Relaxed surfaces of PuNi2 (Fd-3m)

Miller indices refer to the conventional cell with roughly a = 7.2 Å. A slab's termination, or an adsorbate's site, needn't be the most stable one. Unless it was free, the lattice is the bulk crystal's, which may come from another functional.

A (110) slab (24 Ni and 12 Pu atoms, net moment 0.2 μB), relaxed in r2SCAN:
36
Lattice="5.0148 0 0 0 7.0919 0 0 0 30.2843" pbc="T T F"
Ni 0 3.6 7.912
Pu 2.507 4.218 8.7
Pu 0 6.351 8.737
Ni 1.252 1.776 9.078
Ni 3.763 1.776 9.078
Ni 2.507 7.022 10.061
Ni 0 3.571 10.207
Ni 1.26 5.326 11.314
Ni 3.754 5.326 11.314
Pu 0 0.799 11.403
Pu 2.507 2.722 11.439
Ni 2.507 7.089 12.623
Ni 0 3.578 12.653
Ni 1.252 1.782 13.888
Ni 3.763 1.782 13.888
Pu 2.507 4.426 13.898
Pu 0 6.247 13.902
Ni 2.507 0.013 15.139
Ni 0 3.559 15.146
Pu 0 0.88 16.385
Pu 2.507 2.7 16.384
Ni 1.255 5.329 16.396
Ni 3.759 5.329 16.396
Ni 2.507 0.03 17.631
Ni 0 3.543 17.662
Pu 2.507 4.343 18.882
Pu 0 6.266 18.851
Ni 1.243 1.774 18.966
Ni 3.772 1.774 18.966
Ni 2.507 0.02 20.078
Ni 0 3.471 20.233
Ni 1.254 5.321 21.206
Ni 3.761 5.321 21.206
Pu 2.507 2.781 21.524
Pu 0 0.672 21.601
Ni 2.507 0.043 22.374
